Relaxed structures from a DFT study of S on Co's site in Co (P63/mmc)

They can include metastable forms and reference structures, such as a clean host or a free molecule. Learned potentials proposed many of the starting structures, and made any amorphous part.

A periodic cell (Co95S, net moment 159.8 μB), relaxed in RPBE:
96
Lattice="10.0649 0 0 -5.0325 8.7165 0 0 0 12.2159" pbc="T T T"
S -0.104 1.523 1.014
Co 2.54 1.452 1.013
Co 5.038 1.453 1.013
Co 7.53 1.457 1.013
Co 1.283 3.65 1.013
Co 3.785 3.634 1.013
Co 6.29 3.635 1.013
Co -1.269 3.651 1.013
Co -2.511 5.811 1.013
Co 0.006 5.818 1.013
Co 2.522 5.81 1.013
Co 5.038 5.804 1.013
Co -3.759 7.974 1.013
Co -1.246 7.986 1.013
Co 1.258 7.986 1.013
Co 3.774 7.965 1.013
Co 3.783 0.725 3.048
Co 6.291 0.725 3.049
Co -1.254 5.09 3.049
Co 1.264 5.09 3.048
Co -2.508 7.262 3.048
Co 2.517 7.261 3.048
Co 1.269 0.723 3.072
Co 8.808 0.723 3.08
Co 0.006 2.912 3.081
Co 2.529 2.91 3.054
Co 5.036 2.905 3.051
Co 7.542 2.913 3.056
Co 3.778 5.086 3.051
Co 6.296 5.086 3.051
Co 0.005 7.264 3.052
Co 5.038 7.255 3.054
Co 2.521 1.45 5.078
Co 7.552 1.45 5.082
Co 0.004 1.454 5.096
Co 5.037 1.453 5.086
Co -1.251 3.636 5.082
Co 1.26 3.635 5.079
Co 3.778 3.632 5.09
Co 6.296 3.632 5.089
Co -2.511 5.812 5.086
Co 0.005 5.813 5.087
Co 2.52 5.812 5.087
Co 5.037 5.813 5.09
Co -3.766 7.993 5.078
Co -1.252 7.99 5.087
Co 1.261 7.99 5.087
Co 3.775 7.992 5.078
Co 1.265 0.726 7.121
Co 3.778 0.728 7.121
Co 6.295 0.727 7.121
Co 8.81 0.726 7.121
Co 0.005 2.908 7.121
Co 2.519 2.905 7.121
Co 5.037 2.904 7.121
Co 7.556 2.905 7.121
Co -1.254 5.086 7.121
Co 1.263 5.084 7.121
Co 3.776 5.087 7.121
Co 6.297 5.086 7.121
Co -2.513 7.265 7.121
Co 0.005 7.264 7.121
Co 2.522 7.265 7.121
Co 5.037 7.267 7.121
Co 0.004 1.454 9.146
Co 2.521 1.45 9.163
Co 7.552 1.45 9.16
Co 5.037 1.453 9.155
Co -1.251 3.636 9.16
Co 1.26 3.635 9.163
Co 3.777 3.632 9.152
Co 6.296 3.632 9.153
Co -2.511 5.812 9.155
Co 0.005 5.813 9.155
Co 2.52 5.812 9.155
Co 5.037 5.813 9.152
Co -3.766 7.993 9.164
Co -1.252 7.99 9.154
Co 1.261 7.99 9.155
Co 3.776 7.992 9.163
Co 1.269 0.723 11.169
Co 3.783 0.725 11.193
Co 6.292 0.725 11.193
Co 8.808 0.723 11.162
Co 0.006 2.912 11.161
Co 2.529 2.91 11.187
Co 5.036 2.905 11.191
Co 7.542 2.912 11.185
Co -1.254 5.09 11.193
Co 1.264 5.09 11.193
Co 3.778 5.086 11.19
Co 6.296 5.086 11.191
Co -2.508 7.262 11.194
Co 0.005 7.264 11.189
Co 2.518 7.261 11.193
Co 5.038 7.256 11.187

A periodic cell (Co95S, net moment 156 μB), relaxed in RPBE:
96
Lattice="10.0649 0 0 -5.0325 8.7165 0 0 0 12.2159" pbc="T T T"
S -0.001 1.453 1.018
Co 2.535 1.458 1.018
Co 5.031 1.454 1.018
Co 7.528 1.458 1.018
Co -1.273 3.647 1.018
Co 1.271 3.647 1.018
Co 3.779 3.636 1.018
Co 6.284 3.636 1.018
Co -2.518 5.811 1.018
Co -0.001 5.819 1.018
Co 2.515 5.811 1.018
Co 5.031 5.805 1.018
Co -3.769 7.972 1.018
Co -1.253 7.987 1.018
Co 1.251 7.987 1.018
Co 3.767 7.972 1.018
Co 1.264 0.723 3.084
Co 3.778 0.725 3.052
Co 6.285 0.725 3.052
Co 8.799 0.723 3.084
Co -0.001 2.913 3.084
Co 2.524 2.911 3.059
Co 5.031 2.906 3.057
Co 7.539 2.911 3.059
Co -1.26 5.09 3.052
Co 1.258 5.09 3.052
Co 3.773 5.085 3.057
Co 6.29 5.085 3.057
Co -2.514 7.261 3.052
Co -0.001 7.264 3.057
Co 2.512 7.261 3.052
Co 5.031 7.254 3.059
Co 2.516 1.45 5.085
Co 7.547 1.45 5.085
Co -0.001 1.453 5.101
Co 5.032 1.453 5.092
Co -1.256 3.635 5.085
Co 1.255 3.635 5.085
Co 3.772 3.632 5.094
Co 6.291 3.632 5.094
Co -2.517 5.812 5.092
Co -0.001 5.813 5.092
Co 2.515 5.812 5.092
Co 5.032 5.813 5.094
Co -3.772 7.992 5.085
Co -1.257 7.99 5.092
Co 1.256 7.99 5.092
Co 3.77 7.992 5.085
Co 1.26 0.726 7.126
Co 3.773 0.727 7.126
Co 6.29 0.727 7.126
Co 8.803 0.726 7.126
Co -0.001 2.909 7.126
Co 2.514 2.905 7.126
Co 5.032 2.904 7.126
Co 7.549 2.905 7.126
Co -1.259 5.085 7.126
Co 1.257 5.085 7.126
Co 3.772 5.086 7.126
Co 6.291 5.086 7.126
Co -2.517 7.265 7.126
Co -0.001 7.264 7.126
Co 2.515 7.265 7.126
Co 5.032 7.266 7.126
Co 2.516 1.45 9.166
Co 7.547 1.45 9.166
Co -0.001 1.453 9.151
Co 5.032 1.453 9.16
Co -1.256 3.635 9.166
Co 1.255 3.635 9.166
Co 3.772 3.632 9.158
Co 6.291 3.632 9.158
Co -2.517 5.812 9.16
Co -0.001 5.813 9.16
Co 2.515 5.812 9.16
Co 5.032 5.813 9.158
Co -3.772 7.992 9.166
Co -1.257 7.99 9.16
Co 1.256 7.99 9.16
Co 3.77 7.992 9.166
Co 1.264 0.723 11.167
Co 3.778 0.725 11.199
Co 6.285 0.725 11.199
Co 8.799 0.723 11.167
Co -0.001 2.913 11.167
Co 2.524 2.911 11.192
Co 5.031 2.906 11.195
Co 7.539 2.911 11.192
Co -1.26 5.09 11.199
Co 1.258 5.09 11.199
Co 3.773 5.085 11.195
Co 6.29 5.085 11.195
Co -2.514 7.261 11.199
Co -0.001 7.264 11.195
Co 2.512 7.261 11.199
Co 5.031 7.254 11.192

A periodic cell (Co95S, net moment 149.1 μB), relaxed in PBEsol:
96
Lattice="9.825 0 0 -4.9125 8.5087 0 0 0 11.9028" pbc="T T T"
S 0 1.418 0.992
Co 2.469 1.424 0.992
Co 4.912 1.418 0.992
Co 7.356 1.424 0.992
Co 3.689 3.548 0.992
Co 6.136 3.548 0.992
Co -1.24 3.554 0.992
Co 1.24 3.554 0.992
Co -2.456 5.672 0.992
Co 0 5.677 0.992
Co 2.456 5.672 0.992
Co 4.912 5.667 0.992
Co -3.683 7.785 0.992
Co -1.224 7.797 0.992
Co 1.224 7.797 0.992
Co 3.683 7.785 0.992
Co 1.231 0.707 2.996
Co 3.688 0.708 2.974
Co 6.137 0.708 2.974
Co 8.594 0.707 2.996
Co 0 2.839 2.996
Co 2.463 2.84 2.979
Co 4.912 2.836 2.979
Co 7.362 2.84 2.979
Co -1.229 4.967 2.974
Co 1.229 4.967 2.974
Co 3.684 4.964 2.979
Co 6.141 4.964 2.979
Co -2.453 7.088 2.974
Co 0 7.091 2.977
Co 2.453 7.088 2.974
Co 4.912 7.083 2.979
Co 0 1.418 4.96
Co 2.456 1.414 4.957
Co 4.912 1.418 4.961
Co 7.369 1.414 4.957
Co -1.225 3.547 4.957
Co 1.225 3.547 4.957
Co 3.683 3.545 4.962
Co 6.142 3.545 4.962
Co -2.456 5.672 4.961
Co 0 5.674 4.959
Co 2.456 5.672 4.961
Co 4.912 5.674 4.962
Co -3.681 7.801 4.957
Co -1.227 7.799 4.959
Co 1.227 7.799 4.959
Co 3.681 7.801 4.957
Co 1.229 0.709 6.943
Co 3.684 0.709 6.943
Co 6.141 0.709 6.943
Co 8.596 0.709 6.943
Co 0 2.837 6.943
Co 2.455 2.835 6.943
Co 4.912 2.835 6.943
Co 7.37 2.835 6.943
Co -1.227 4.963 6.943
Co 1.227 4.963 6.943
Co 3.683 4.964 6.943
Co 6.142 4.964 6.943
Co -2.456 7.091 6.943
Co 0 7.091 6.943
Co 2.456 7.091 6.943
Co 4.912 7.092 6.943
Co 0 1.418 8.927
Co 2.456 1.414 8.929
Co 4.912 1.418 8.926
Co 7.369 1.414 8.929
Co -1.225 3.547 8.929
Co 1.225 3.547 8.929
Co 3.683 3.545 8.924
Co 6.142 3.545 8.924
Co -2.456 5.672 8.926
Co 0 5.674 8.927
Co 2.456 5.672 8.926
Co 4.912 5.674 8.924
Co -3.681 7.801 8.929
Co -1.227 7.799 8.927
Co 1.227 7.799 8.927
Co 3.681 7.801 8.929
Co 1.231 0.707 10.891
Co 3.688 0.708 10.912
Co 6.137 0.708 10.912
Co 8.594 0.707 10.891
Co 0 2.839 10.891
Co 2.463 2.84 10.908
Co 4.912 2.836 10.908
Co 7.362 2.84 10.908
Co -1.229 4.967 10.912
Co 1.229 4.967 10.912
Co 3.684 4.964 10.908
Co 6.141 4.964 10.908
Co -2.453 7.088 10.912
Co 0 7.091 10.91
Co 2.453 7.088 10.912
Co 4.912 7.083 10.908
